Relaxed surfaces of Nb3Sb (Pm-3n)

Miller indices refer to the conventional cell with roughly a = 5.3 Å. A slab's termination, or an adsorbate's site, needn't be the most stable one. Unless it was free, the lattice is the bulk crystal's, which may come from another functional.

A (100) slab (24 Nb and 8 Sb atoms), relaxed in r2SCAN:
32
Lattice="7.4684 0 0 0 7.4684 0 0 0 25.342" pbc="T T F"
Nb 1.867 1.867 7.6
Sb 7.399 3.804 8.518
Sb 3.804 7.399 8.518
Nb 6.623 0.967 8.877
Nb 4.58 2.767 8.877
Nb 2.767 4.58 8.877
Nb 0.967 6.623 8.877
Nb 5.601 5.601 9.906
Nb 1.867 1.867 10.064
Nb 4.664 0.935 11.294
Nb 6.538 2.8 11.294
Nb 0.935 4.664 11.294
Nb 2.8 6.538 11.294
Sb 3.747 3.747 11.441
Sb 7.455 7.455 11.441
Nb 5.601 5.601 12.623
Nb 1.867 1.867 12.719
Sb 3.721 0.013 13.901
Sb 0.013 3.721 13.901
Nb 6.534 0.93 14.048
Nb 4.669 2.804 14.048
Nb 2.804 4.669 14.048
Nb 0.93 6.534 14.048
Nb 5.601 5.601 15.278
Nb 1.867 1.867 15.436
Nb 4.702 0.845 16.465
Nb 6.501 2.889 16.465
Nb 0.845 4.702 16.465
Nb 2.889 6.501 16.465
Sb 0.07 0.07 16.824
Sb 3.664 3.664 16.824
Nb 5.601 5.601 17.742

A (100) slab with S added as an adsorbate (24 Nb, 1 S and 8 Sb atoms), relaxed in r2SCAN with the first 23 atoms held:
33
Lattice="7.4684 0 0 0 7.4684 0 0 0 25.342" pbc="T T F"
Nb 1.867 1.867 6.35
Sb 7.399 3.804 7.268
Sb 3.804 7.399 7.268
Nb 6.623 0.967 7.627
Nb 4.58 2.767 7.627
Nb 2.767 4.58 7.627
Nb 0.967 6.623 7.627
Nb 5.601 5.601 8.656
Nb 1.867 1.867 8.814
Nb 4.664 0.935 10.044
Nb 6.538 2.8 10.044
Nb 0.935 4.664 10.044
Nb 2.8 6.538 10.044
Sb 3.747 3.747 10.191
Sb 7.455 7.455 10.191
Nb 5.601 5.601 11.373
Nb 1.867 1.867 11.469
Sb 3.721 0.013 12.651
Sb 0.013 3.721 12.651
Nb 6.534 0.93 12.798
Nb 4.669 2.804 12.798
Nb 2.804 4.669 12.798
Nb 0.93 6.534 12.798
Nb 5.577 5.625 14.064
Nb 1.895 1.839 14.171
Nb 6.559 2.864 15.213
Nb 0.87 4.643 15.213
Nb 4.734 0.877 15.289
Nb 2.857 6.468 15.289
Sb 0.074 0.011 15.506
Sb 3.723 3.66 15.506
Nb 5.708 5.495 16.606
S 4.062 7.141 17.347
